Relaxed point defects in Ag2BeSnSe4 (I-42m)

Each is one defect in a periodic cell, named by the atoms that it adds and removes. Nearby atoms may have rearranged, and its site needn't be the most stable one. Unless it was free, the lattice is the bulk crystal's, which may come from another functional.

Li in place of one Be atom (Ag12Be5LiSe24Sn6, charge -1), loosely relaxed in r2SCAN+rVV10:
48
Lattice="8.2801 2.76 6.3215 2.76 -8.2801 -6.3215 2.76 8.2801 -6.3215" pbc="T T T"
Li 5.513 -0.02 -12.618
Ag 5.487 2.855 -9.449
Se 7.072 -1.529 -7.79
Se 4.004 1.513 -7.752
Se 3.993 -4.002 -7.71
Se 9.579 1.48 -7.679
Se 7.14 3.951 -7.739
Sn 5.545 -0.02 -6.384
Sn 5.569 5.48 -6.416
Sn 5.497 -5.482 -6.274
Sn 11.051 -0.046 -6.25
Be 2.774 2.738 -6.308
Be 8.334 2.726 -6.292
Se 4.012 -1.492 -4.953
Se 4.051 4.003 -4.956
Se 7.042 -3.957 -4.937
Se 9.468 -1.535 -4.92
Se 7.026 1.492 -4.925
Se 9.544 4.04 -4.933
Se 7.023 7.006 -4.934
Se 4.104 -6.911 -4.763
Se 12.444 1.375 -4.749
Ag 8.184 -5.511 -3.175
Ag 5.505 -2.736 -3.189
Ag 11.061 -2.691 -3.203
Ag 2.833 0.02 -3.157
Ag 8.263 0.004 -3.151
Ag 5.507 2.757 -3.175
Ag 8.29 5.537 -3.164
Ag 5.614 8.303 -3.153
Ag 10.97 2.781 -3.141
Ag 2.794 5.419 -3.139
Se 9.689 -4.169 -1.553
Se 1.356 -1.375 -1.55
Se 6.673 -1.17 -1.426
Se 9.761 1.249 -1.391
Se 4.255 1.305 -1.374
Se 6.769 4.27 -1.422
Se 9.789 6.737 -1.373
Sn 8.235 -2.734 -0.125
Be 5.481 0.039 0.028
Be 11.023 -0.004 0.003
Sn 8.252 2.756 0.027
Be 5.52 5.519 -0.022
Se 9.756 -1.281 1.353
Se 9.8 4.256 1.427
Se 6.74 1.25 1.454
Ag 8.267 -0.097 3.134

Li in place of one Be atom (Ag32Be15LiSe64Sn16, atomic moments summing to 0.8 μB), relaxed in r2SCAN+rVV10:
128
Lattice="11.0402 11.0402 0 -11.0402 11.0402 0 0 11.0402 12.643" pbc="T T T"
Be -5.514 5.539 0.014
Be -0.004 5.541 0.008
Be 5.52 5.534 0.005
Sn 2.763 8.29 0.016
Be -5.509 11.06 0.014
Be 0.004 11.059 0.011
Be 5.519 11.051 0.012
Li 11.033 11.054 0.02
Sn -2.756 13.814 0.014
Sn 2.768 13.811 0.001
Be 0.011 16.567 0.013
Sn -8.265 13.838 0.096
Sn -2.775 19.303 0.1
Se -1.275 4.286 1.378
Se -4.26 6.779 1.429
Se 1.25 6.773 1.427
Se -6.745 9.776 1.387
Se -1.236 9.801 1.417
Se 4.283 9.8 1.431
Se -4.254 12.29 1.434
Se 1.264 12.289 1.42
Se 6.773 12.317 1.384
Se -1.223 15.311 1.43
Se 4.29 15.316 1.426
Se -6.717 15.363 1.439
Se -4.303 17.76 1.44
Se 1.306 17.795 1.382
Se -9.681 12.403 1.574
Se -1.336 20.712 1.581
Ag -0.041 2.834 3.176
Ag -0.007 8.26 3.173
Ag -8.192 11.009 3.173
Ag -2.753 11.014 3.18
Ag 2.761 11.022 3.183
Ag 8.215 11.069 3.175
Ag -5.516 13.783 3.171
Ag 0.007 13.766 3.177
Ag 5.534 13.769 3.162
Ag -8.281 16.549 3.177
Ag -2.747 16.539 3.174
Ag 2.762 16.541 3.169
Ag 8.289 16.536 3.163
Ag 0.074 19.21 3.178
Ag -5.513 19.297 3.172
Ag 5.511 19.311 3.164
Se -1.528 7.037 4.921
Se -4.014 9.522 4.918
Se 1.5 9.53 4.922
Se -7.028 12.574 4.931
Se -1.52 12.556 4.928
Se 4.004 12.565 4.919
Se 1.514 15.046 4.917
Se -9.524 15.059 4.927
Se -4.009 15.052 4.92
Se 7.028 15.051 4.913
Se -7.044 18.086 4.923
Se -1.521 18.077 4.923
Se 3.998 18.081 4.917
Se -4.014 20.564 4.921
Se 1.53 20.569 4.901
Se -1.53 23.616 4.91
Sn 0.003 5.532 6.333
Be -2.756 8.297 6.336
Be 2.76 8.299 6.33
Sn -5.514 11.057 6.329
Be -8.275 13.821 6.34
Be -2.755 13.82 6.329
Be 2.768 13.815 6.333
Be 8.279 13.817 6.334
Sn -5.515 16.578 6.33
Sn 0.003 16.573 6.327
Sn 5.523 16.573 6.33
Be -2.75 19.341 6.333
Be 2.766 19.34 6.33
Sn -5.517 22.085 6.329
Sn 0.006 22.095 6.304
Sn 0.003 11.051 6.356
Se -4 12.567 7.734
Se -7.02 15.056 7.745
Se -1.508 15.063 7.738
Se 4.018 15.054 7.748
Se -9.506 18.069 7.736
Se -3.989 18.086 7.737
Se 1.533 18.076 7.738
Se 7.046 18.077 7.745
Se -7.019 20.567 7.74
Se -1.491 20.576 7.739
Se 4.025 20.567 7.744
Se -4 23.602 7.742
Se 1.525 23.597 7.737
Se -1.507 26.091 7.749
Se -1.512 9.521 7.763
Se 1.541 12.565 7.754
Ag 0.037 13.852 9.48
Ag -2.763 16.543 9.486
Ag 2.746 16.528 9.501
Ag -5.515 19.304 9.486
Ag 0.016 19.303 9.485
Ag 5.534 19.308 9.5
Ag 8.195 22.026 9.486
Ag -8.209 22.093 9.5
Ag -2.755 22.062 9.481
Ag 2.759 22.054 9.483
Ag -5.533 24.806 9.5
Ag 0.001 24.814 9.487
Ag 5.518 24.816 9.487
Ag -2.751 27.591 9.501
Ag 2.762 27.582 9.494
Ag -0.038 30.248 9.488
Se -1.364 12.394 11.092
Se -9.705 20.72 11.104
Se -4.331 15.366 11.217
Se -6.723 17.768 11.219
Se -1.25 17.815 11.226
Se 4.265 17.809 11.23
Se -4.28 20.848 11.233
Se 1.239 20.842 11.244
Se -1.252 23.328 11.24
Se 4.267 23.321 11.231
Se -4.284 26.355 11.233
Se 1.238 26.354 11.233
Se 1.258 15.325 11.275
Se 6.753 20.805 11.284
Se -6.768 23.358 11.283
Se -1.28 28.832 11.281
Sn -2.79 13.837 12.556
Sn -8.244 19.313 12.564
Sn -2.758 19.335 12.641

One Se vacancy (Ag12Be6Se23Sn6), relaxed in r2SCAN+rVV10:
47
Lattice="8.2801 2.76 6.3215 2.76 -8.2801 -6.3215 2.76 8.2801 -6.3215" pbc="T T T"
Ag 8.12 0.633 -9.893
Ag 6.168 2.622 -9.927
Ag 5.569 -2.831 -9.331
Se 7.149 -1.349 -7.868
Se 4.166 1.62 -7.884
Se 9.485 1.543 -7.724
Se 6.991 3.985 -7.709
Se 4.135 -4.116 -7.523
Sn 5.526 0.006 -6.398
Be 2.8 -2.822 -6.298
Be 8.254 2.765 -6.268
Sn 5.447 5.514 -6.311
Sn 5.354 -5.682 -5.751
Se 7.061 -3.894 -4.887
Se 9.534 -1.574 -4.897
Se 4.009 -1.46 -4.921
Se 6.967 1.506 -4.872
Se 12.56 1.47 -4.913
Se 3.92 4.004 -4.93
Se 9.484 4.015 -4.848
Se 6.842 7.108 -4.825
Ag 8.241 -5.474 -3.176
Ag 8.251 -0.034 -3.165
Ag 8.116 5.536 -3.173
Ag 5.468 -2.754 -3.117
Ag 2.97 0.222 -3.137
Ag 5.288 2.641 -3.129
Ag 11.07 2.794 -3.11
Se 1.282 -1.193 -1.483
Se 9.747 6.746 -1.467
Se 9.853 -4.229 -1.443
Se 9.822 1.183 -1.413
Se 6.7 4.19 -1.446
Se 6.744 -1.247 -1.327
Se 4.179 1.324 -1.136
Be 10.666 10.663 -0.341
Be 5.504 5.533 -0.066
Be 11.054 5.489 -0.094
Sn 8.264 -2.811 0.031
Sn 8.266 2.714 -0.034
Sn 8.225 8.23 -0.015
Be 5.481 0.006 0.097
Se 9.826 4.235 1.33
Se 9.898 -1.408 1.473
Se 6.815 1.216 1.484
Ag 8.374 -0.098 3.153
Ag 8.536 5.647 3.156

One Ag vacancy (Ag11Be6Se24Sn6, charge -1), relaxed in r2SCAN+rVV10:
47
Lattice="8.2801 2.76 6.3215 2.76 -8.2801 -6.3215 2.76 8.2801 -6.3215" pbc="T T T"
Ag 8.159 0.085 -9.563
Ag 5.526 -2.714 -9.472
Se 4.131 1.657 -7.799
Se 6.92 3.858 -7.799
Se 4.014 -3.99 -7.742
Se 7.049 -1.483 -7.722
Se 9.495 1.503 -7.747
Sn 5.481 0.045 -6.361
Sn 5.556 5.473 -6.375
Be 2.8 -8.256 -6.281
Sn 5.469 -5.563 -6.311
Be 8.267 -2.757 -6.303
Be 2.804 2.717 -6.337
Be 8.26 2.804 -6.338
Se 6.995 -4.015 -4.921
Se 4.014 -1.507 -4.911
Se 9.534 -1.506 -4.909
Se 7.049 1.489 -4.907
Se 12.527 1.52 -4.91
Se 3.995 4.036 -4.907
Se 9.54 4.018 -4.921
Se 6.992 7.042 -4.91
Se 3.858 -6.893 -4.85
Ag 8.244 -5.535 -3.181
Ag 5.526 2.772 -3.193
Ag 8.286 5.547 -3.164
Ag 5.421 -2.859 -3.109
Ag 11.035 -2.765 -3.147
Ag 2.753 -0.018 -3.128
Ag 8.266 -0.008 -3.123
Ag 11.123 2.878 -3.108
Se 9.782 -4.309 -1.424
Se 1.228 -1.267 -1.396
Se 6.742 -1.286 -1.41
Se 4.292 1.251 -1.403
Se 9.83 1.256 -1.421
Se 6.76 4.283 -1.411
Se 9.823 6.768 -1.417
Sn 8.33 -2.738 0.013
Be 5.527 -0.017 0.016
Be 11.013 -0.034 0.042
Sn 8.288 2.753 -0.023
Sn 8.281 8.284 -0.032
Se 6.802 1.23 1.42
Se 9.799 4.26 1.405
Se 9.934 -1.392 1.471
Ag 8.394 -0.083 3.084

Sn in place of one Ag atom (Ag11Be6Se24Sn7, charge +1), loosely relaxed in r2SCAN+rVV10:
48
Lattice="8.2801 2.76 6.3215 2.76 -8.2801 -6.3215 2.76 8.2801 -6.3215" pbc="T T T"
Ag 5.405 -2.58 -9.478
Ag 8.129 0.236 -9.504
Sn 5.894 2.49 -9.368
Se 3.966 -3.988 -7.812
Se 7.033 -1.477 -7.761
Se 9.489 1.598 -7.735
Se 3.952 1.504 -7.638
Se 7.068 4.163 -7.512
Sn 10.956 -0.032 -6.374
Be 2.809 -2.793 -6.292
Be 8.246 -2.764 -6.315
Sn 5.543 -0.036 -6.261
Be 2.727 2.83 -6.23
Be 8.317 2.776 -6.216
Sn 5.453 5.665 -6.218
Se 4.098 -7.195 -5.342
Se 12.505 1.533 -5.054
Se 6.948 -4.056 -4.979
Se 3.979 -1.507 -4.872
Se 9.446 -1.492 -4.911
Se 7.088 1.459 -4.874
Se 9.561 4.011 -4.817
Se 3.969 4.104 -4.839
Se 7.012 7.164 -4.829
Ag 5.647 2.895 -3.289
Ag 5.469 -2.832 -3.188
Ag 11.114 2.696 -3.151
Ag 8.213 5.552 -3.166
Ag 2.793 0.033 -3.031
Ag 8.255 -0.05 -3.026
Se 9.756 -4.291 -1.567
Se 1.208 -1.395 -1.579
Se 4.475 1.266 -1.523
Se 6.75 -1.338 -1.364
Se 9.823 1.22 -1.373
Se 6.764 4.302 -1.383
Se 9.764 6.734 -1.388
Sn 2.835 2.754 -0.264
Sn 8.301 -2.866 -0.033
Be 5.567 0.003 0.026
Sn 8.313 2.792 -0.009
Se 9.908 -1.429 1.436
Se 6.854 1.223 1.403
Se 9.839 4.253 1.454
Ag 5.477 2.707 3.05
Ag 8.265 -0.233 3.051
Ag 8.262 5.544 3.055
Be 8.212 2.647 6.061

One interstitial Ag atom (Ag13Be6Se24Sn6, charge +1), relaxed in r2SCAN+rVV10:
49
Lattice="8.2801 2.76 6.3215 2.76 -8.2801 -6.3215 2.76 8.2801 -6.3215" pbc="T T T"
Ag 5.522 2.776 -9.402
Se 7.012 -1.532 -7.76
Se 9.446 1.511 -7.828
Se 4.025 1.502 -7.686
Se 7.076 4.019 -7.721
Se 3.919 -4.109 -7.621
Sn 5.533 -0.036 -6.29
Be 8.307 2.755 -6.317
Sn 5.514 5.506 -6.33
Be 2.783 -2.762 -6.185
Se 12.642 1.396 -5.052
Se 9.421 -1.368 -5.033
Se 3.982 -6.991 -4.902
Se 7.079 -4.024 -4.91
Se 7.058 1.503 -4.915
Se 3.981 4.001 -4.92
Se 9.574 3.987 -4.92
Se 7.025 6.989 -4.906
Se 4.046 -1.507 -4.823
Ag 10.821 -2.8 -3.323
Ag 10.988 0.051 -3.332
Ag 11.319 2.892 -3.317
Ag 5.596 -2.79 -3.164
Ag 5.504 2.738 -3.221
Ag 8.269 5.461 -3.184
Ag 5.443 8.222 -3.242
Ag 8.292 -5.514 -3.108
Ag 2.757 0.052 -3.146
Ag 2.756 5.342 -3.036
Ag 8.2 0.27 -2.933
Se 9.832 6.7 -1.494
Se 9.813 -4.259 -1.415
Se 6.776 -1.252 -1.397
Se 1.267 -1.237 -1.433
Se 4.315 1.226 -1.413
Se 6.729 4.271 -1.447
Se 9.918 1.388 -1.267
Sn 8.279 8.268 -0.22
Be 5.475 5.475 -0.053
Sn 8.311 -2.744 0.016
Be 5.513 -0.036 0.024
Be 0.083 0.055 -0.045
Sn 2.827 2.713 0.03
Sn 8.191 2.794 0.038
Be 11.014 5.503 0.019
Se 6.724 1.241 1.429
Se 9.752 4.27 1.428
Se 9.79 -1.26 1.48
Ag 8.273 0.056 3.142

One interstitial Ag atom (Ag13Be6Se24Sn6, charge -1), loosely relaxed in r2SCAN+rVV10:
49
Lattice="8.2801 2.76 6.3215 2.76 -8.2801 -6.3215 2.76 8.2801 -6.3215" pbc="T T T"
Ag 5.54 2.738 -9.467
Se 7.057 -1.53 -7.767
Se 9.444 1.589 -7.824
Se 4.002 -4.01 -7.667
Se 3.994 1.539 -7.726
Se 7.075 3.962 -7.74
Sn 5.535 5.516 -6.36
Sn 5.515 -0.024 -6.34
Be 8.284 2.748 -6.314
Be 2.764 2.763 -6.314
Be 2.785 -2.783 -6.234
Se 9.464 -1.541 -5.013
Se 12.598 1.536 -5.029
Se 3.976 -7.092 -4.887
Se 7.07 -3.976 -4.902
Se 4.016 -1.539 -4.865
Se 7.058 1.504 -4.922
Se 3.994 3.992 -4.927
Se 9.522 3.973 -4.92
Se 7.081 7.009 -4.915
Ag 11.036 0.001 -3.403
Ag 2.79 0.053 -3.183
Ag 5.498 2.724 -3.202
Ag 11.075 2.82 -3.17
Ag 2.806 5.522 -3.172
Ag 8.273 5.482 -3.163
Ag 5.55 8.245 -3.205
Ag 5.547 -2.78 -3.141
Ag 8.225 0.015 -3.124
Se 1.263 -1.202 -1.456
Se 6.676 4.312 -1.474
Se 9.892 6.682 -1.501
Se 9.847 -4.32 -1.43
Se 6.767 -1.258 -1.398
Se 4.388 1.152 -1.426
Se 9.836 1.237 -1.322
Sn 8.275 8.267 -0.215
Be 5.44 5.47 -0.056
Sn 8.315 -2.786 -0.013
Be 0.09 0.033 -0.049
Be 5.563 -0.038 0.032
Sn 2.835 2.668 0.018
Sn 8.208 2.817 0.004
Se 9.825 -1.27 1.445
Se 6.745 1.209 1.442
Se 9.82 4.314 1.416
Ag 8.323 0.034 3.147
Ag 5.534 2.783 3.144
Ag 8.251 5.476 3.14

One interstitial Ag atom (Ag13Be6Se24Sn6, atomic moments summing to 0.7 μB), relaxed in r2SCAN+rVV10:
49
Lattice="8.2801 2.76 6.3215 2.76 -8.2801 -6.3215 2.76 8.2801 -6.3215" pbc="T T T"
Ag 5.522 2.775 -9.41
Se 7.015 -1.548 -7.762
Se 9.431 1.549 -7.826
Se 4.015 1.524 -7.687
Se 7.079 4.003 -7.721
Se 3.91 -4.084 -7.634
Sn 5.526 -0.031 -6.305
Be 8.299 2.757 -6.311
Sn 5.512 5.509 -6.343
Be 2.782 -2.764 -6.194
Se 12.662 1.426 -5.05
Se 9.394 -1.393 -5.026
Se 3.971 -7.023 -4.889
Se 7.085 -4.003 -4.902
Se 7.054 1.518 -4.913
Se 3.983 3.986 -4.918
Se 9.565 3.976 -4.916
Se 7.035 7 -4.905
Se 4.042 -1.528 -4.828
Ag 10.997 0.044 -3.366
Ag 10.818 -2.795 -3.314
Ag 11.305 2.878 -3.305
Ag 5.6 -2.785 -3.15
Ag 2.776 0.052 -3.156
Ag 5.501 2.737 -3.205
Ag 8.265 5.464 -3.178
Ag 5.461 8.224 -3.223
Ag 8.296 -5.513 -3.118
Ag 2.754 5.357 -3.052
Ag 8.212 0.247 -2.952
Se 9.849 6.674 -1.488
Se 9.821 -4.279 -1.412
Se 1.261 -1.212 -1.441
Se 6.771 -1.235 -1.389
Se 4.337 1.2 -1.409
Se 6.708 4.294 -1.447
Se 9.923 1.357 -1.279
Sn 8.273 8.272 -0.228
Be 5.462 5.478 -0.051
Sn 8.312 -2.746 0.007
Be 5.519 -0.035 0.034
Be 0.087 0.058 -0.044
Sn 2.82 2.709 0.029
Sn 8.198 2.797 0.03
Be 11.013 5.505 0.027
Se 6.723 1.222 1.438
Se 9.766 4.296 1.442
Se 9.797 -1.245 1.479
Ag 8.271 0.047 3.16

One interstitial Sn atom (Ag12Be6Se24Sn7, charge +2), relaxed in r2SCAN+rVV10:
49
Lattice="8.2801 2.76 6.3215 2.76 -8.2801 -6.3215 2.76 8.2801 -6.3215" pbc="T T T"
Ag 5.555 2.855 -9.425
Ag 4.723 -1.94 -8.712
Se 7.065 -1.459 -7.804
Se 4.066 1.438 -7.83
Se 9.513 1.6 -7.831
Se 7.09 4.045 -7.72
Se 3.858 -4.177 -7.613
Be 2.864 2.627 -6.424
Be 2.759 -2.679 -6.251
Sn 5.64 0.08 -6.303
Be 8.354 2.832 -6.315
Sn 5.553 5.553 -6.347
Se 9.368 -1.43 -5.018
Se 12.627 1.448 -5.017
Se 4.122 3.853 -4.966
Se 3.995 -6.992 -4.878
Se 7.063 -4.006 -4.912
Se 4.095 -1.439 -4.931
Se 7.158 1.57 -4.9
Se 9.616 4.06 -4.928
Se 7.045 7 -4.892
Ag 11.087 2.7 -3.31
Ag 5.527 -2.761 -3.216
Ag 8.342 5.516 -3.175
Ag 5.569 8.333 -3.233
Ag 2.829 -0.068 -3.095
Ag 8.236 -0.002 -3.083
Ag 5.61 2.671 -3.134
Se 9.855 1.246 -1.464
Se 6.759 4.319 -1.47
Se 9.892 -4.242 -1.355
Se 1.234 -1.28 -1.435
Se 6.755 -1.28 -1.406
Se 4.301 1.218 -1.405
Se 9.842 6.722 -1.413
Sn 8.216 8.286 -0.169
Sn 8.198 2.683 -0.129
Be 5.45 5.496 -0.067
Sn 8.357 -2.684 0.008
Be 0.138 0.026 -0.007
Be 5.516 -0.043 0.018
Sn 2.833 2.71 0.058
Se 9.856 4.05 1.32
Se 6.731 1.25 1.39
Se 9.83 -1.183 1.465
Sn 9.828 6.887 2.215
Ag 7.623 4.844 2.584
Ag 8.208 0.007 3.125
Ag 5.641 2.837 3.2

One interstitial Sn atom (Ag12Be6Se24Sn7), loosely relaxed in r2SCAN+rVV10:
49
Lattice="8.2801 2.76 6.3215 2.76 -8.2801 -6.3215 2.76 8.2801 -6.3215" pbc="T T T"
Ag 5.424 2.946 -9.427
Se 7.109 -1.693 -7.944
Se 9.195 1.813 -7.865
Se 3.763 -4.265 -7.834
Se 4.188 1.28 -7.791
Se 6.891 4.122 -7.648
Sn 5.649 -0.255 -6.417
Sn 5.463 -5.515 -6.347
Be 3.067 2.448 -6.336
Be 8.109 2.816 -6.287
Sn 5.448 5.604 -6.197
Be 2.961 -8.123 -6.106
Se 6.87 -3.847 -5.059
Se 9.288 -1.561 -5.147
Se 3.991 -1.648 -5.01
Se 7.029 1.343 -4.962
Se 12.735 1.629 -4.896
Se 4.127 3.871 -4.848
Se 9.396 3.927 -4.816
Se 7.108 6.992 -4.805
Se 4.059 -6.872 -4.749
Ag 8.044 -5.318 -3.353
Ag 10.163 -2.968 -3.232
Ag 2.974 -0.103 -3.198
Ag 8.347 -0.098 -3.179
Ag 11.057 2.659 -3.228
Ag 5.601 8.266 -3.165
Ag 5.44 -2.689 -3.067
Ag 5.598 2.495 -3.146
Ag 2.642 5.327 -3.087
Ag 8.355 5.56 -2.994
Se 9.812 1.18 -1.455
Se 6.802 4.131 -1.471
Se 10.151 6.442 -1.376
Se 6.756 -1.217 -1.35
Se 1.342 -1.041 -1.312
Se 4.28 1.196 -1.328
Se 9.719 -4.371 -1.196
Sn 8.926 9.402 -1.155
Be 5.488 5.366 -0.155
Be 10.986 -0.133 -0.057
Sn 8.313 2.68 -0.021
Sn 8.106 -2.803 0.135
Be 5.529 0 0.114
Sn 9.177 6.989 1.165
Se 9.658 -1.238 1.428
Se 9.847 4.159 1.443
Se 6.784 1.296 1.519
Ag 8.348 0.089 3.343

One interstitial Sn atom (Ag12Be6Se24Sn7, charge +1, atomic moments summing to 0.7 μB), loosely relaxed in r2SCAN+rVV10:
49
Lattice="8.2801 2.76 6.3215 2.76 -8.2801 -6.3215 2.76 8.2801 -6.3215" pbc="T T T"
Ag 5.455 2.925 -9.422
Se 7.03 -1.706 -7.943
Se 3.741 -4.268 -7.794
Se 4.174 1.269 -7.833
Se 9.228 1.72 -7.842
Se 6.955 4.043 -7.632
Sn 5.491 -5.488 -6.355
Sn 5.594 -0.244 -6.408
Be 3.076 2.423 -6.361
Be 8.154 2.748 -6.251
Sn 5.519 5.563 -6.234
Be 2.994 -8.178 -6.122
Se 9.389 -1.348 -5.281
Se 6.93 -3.831 -5.052
Se 3.98 -1.644 -4.97
Se 12.674 1.574 -4.96
Se 7.001 1.311 -4.936
Se 4.128 3.86 -4.873
Se 4.067 -6.876 -4.774
Se 9.423 3.904 -4.793
Se 7.092 7.002 -4.797
Ag 8.041 -5.247 -3.261
Ag 9.784 -2.776 -3.236
Ag 8.292 -0.202 -3.163
Ag 3.007 -0.035 -3.185
Ag 11.046 2.589 -3.209
Ag 5.533 8.241 -3.158
Ag 5.459 -2.738 -3.059
Ag 5.621 2.563 -3.136
Ag 2.575 5.255 -3.092
Ag 8.401 5.59 -3.023
Se 6.824 4.185 -1.477
Se 9.778 1.143 -1.448
Se 6.724 -1.242 -1.31
Se 1.391 -1.068 -1.314
Se 4.306 1.239 -1.315
Se 10.134 6.496 -1.341
Se 9.754 -4.309 -1.234
Sn 8.989 9.385 -1.205
Be 5.533 5.427 -0.161
Be 10.976 -0.116 -0.026
Sn 8.288 2.672 -0.05
Sn 8.119 -2.815 0.148
Be 5.516 0.016 0.137
Sn 9.25 6.877 1.199
Se 9.669 -1.248 1.45
Se 9.875 4.154 1.409
Se 6.752 1.337 1.524
Ag 8.378 0.141 3.298

One Be vacancy (Ag32Be15Se64Sn16, charge -2), relaxed in r2SCAN+rVV10:
127
Lattice="11.0402 11.0402 0 -11.0402 11.0402 0 0 11.0402 12.643" pbc="T T T"
Be 0.002 5.517 0.001
Be -5.522 5.561 0.009
Sn 2.769 8.302 0.013
Be -5.558 11.074 -0.001
Be 0.002 11.078 0.002
Be 5.561 11.072 0.004
Sn -2.771 13.836 0.012
Be 0.002 16.631 0
Sn -8.295 13.806 0.091
Sn -2.728 19.37 0.076
Se -1.176 20.89 1.307
Se -1.23 4.265 1.398
Se -4.246 6.78 1.429
Se 1.26 6.774 1.423
Se -6.755 9.794 1.401
Se -1.228 9.81 1.412
Se 4.292 9.815 1.422
Se -9.793 12.271 1.357
Se -4.259 12.288 1.421
Se 1.275 12.297 1.411
Se 6.818 12.288 1.406
Se -1.219 15.325 1.416
Se 4.299 15.318 1.428
Se -6.71 15.364 1.411
Se -4.277 17.794 1.405
Se 1.274 17.825 1.412
Ag -8.317 11.115 3.107
Ag -10.924 13.713 3.121
Ag 5.538 13.705 3.146
Ag -0.122 19.366 3.084
Ag -2.67 21.894 3.108
Ag 0.001 8.251 3.171
Ag -2.753 11.012 3.178
Ag 2.756 11.001 3.186
Ag -0.003 13.749 3.168
Ag -5.529 13.779 3.157
Ag -8.261 16.519 3.165
Ag 2.739 16.527 3.155
Ag 8.321 16.502 3.151
Ag -2.747 16.554 3.156
Ag -5.5 19.284 3.159
Ag 5.505 19.312 3.152
Se -1.539 7.051 4.923
Se -4.019 9.531 4.922
Se 1.482 9.546 4.94
Se -7.051 12.569 4.91
Se -1.523 12.56 4.939
Se 3.982 12.575 4.929
Se 1.499 15.047 4.923
Se -9.546 15.06 4.908
Se -4.015 15.067 4.908
Se 7.012 15.054 4.89
Se -7.051 18.101 4.918
Se -1.513 18.105 4.901
Se 3.99 18.083 4.901
Se -4.014 20.588 4.902
Se 1.51 20.572 4.853
Se -1.536 23.611 4.857
Sn 0.007 5.553 6.328
Be 2.76 8.316 6.336
Sn -5.519 11.079 6.323
Sn 5.521 11.062 6.325
Be -8.275 13.843 6.318
Be -2.763 13.843 6.327
Be 8.294 13.826 6.289
Sn -5.518 16.596 6.327
Sn -0.004 16.594 6.323
Sn 5.522 16.585 6.324
Be -2.756 19.358 6.31
Be 2.751 19.367 6.294
Sn 0.008 22.112 6.258
Be -2.748 8.325 6.35
Sn -0.003 11.069 6.394
Be 2.748 13.825 6.355
Se -3.984 12.567 7.736
Se -7.019 15.064 7.74
Se -1.49 15.056 7.74
Se -9.521 18.104 7.747
Se -3.98 18.1 7.731
Se 1.544 18.093 7.725
Se 7.053 18.084 7.747
Se -7.018 20.58 7.747
Se -1.478 20.586 7.709
Se 4.023 20.571 7.725
Se -3.976 23.615 7.719
Se 1.526 23.604 7.711
Se -1.501 26.09 7.725
Se -1.5 9.522 7.793
Se 1.543 12.568 7.794
Se 4.031 15.053 7.756
Ag -2.715 11.104 9.53
Ag -0.116 13.705 9.528
Ag -2.768 16.515 9.486
Ag 2.715 16.491 9.497
Ag -5.518 19.289 9.494
Ag 0.005 19.292 9.478
Ag 5.535 19.307 9.498
Ag -8.358 21.885 9.539
Ag -2.751 22.041 9.464
Ag 2.754 22.048 9.469
Ag -5.536 24.742 9.499
Ag 0.003 24.798 9.481
Ag 5.538 24.812 9.491
Ag -2.733 27.575 9.497
Ag 2.763 27.6 9.489
Ag -10.897 19.37 9.57
Se -4.326 15.363 11.236
Se -6.76 17.803 11.242
Se -1.256 17.818 11.227
Se 4.245 17.816 11.217
Se 1.234 20.848 11.24
Se 6.76 20.831 11.246
Se -4.283 20.859 11.23
Se -6.816 23.329 11.242
Se -1.269 23.339 11.237
Se 4.26 23.328 11.228
Se -4.295 26.356 11.218
Se 1.227 26.368 11.228
Se -1.267 28.87 11.237
Se -1.253 12.268 11.291
Se 1.23 15.298 11.251
Se -9.859 20.899 11.346
Sn -2.741 13.806 12.559
Be 5.524 16.599 12.634
Sn -2.763 19.344 12.638
Sn -8.311 19.373 12.573
Sn 2.773 24.877 12.635
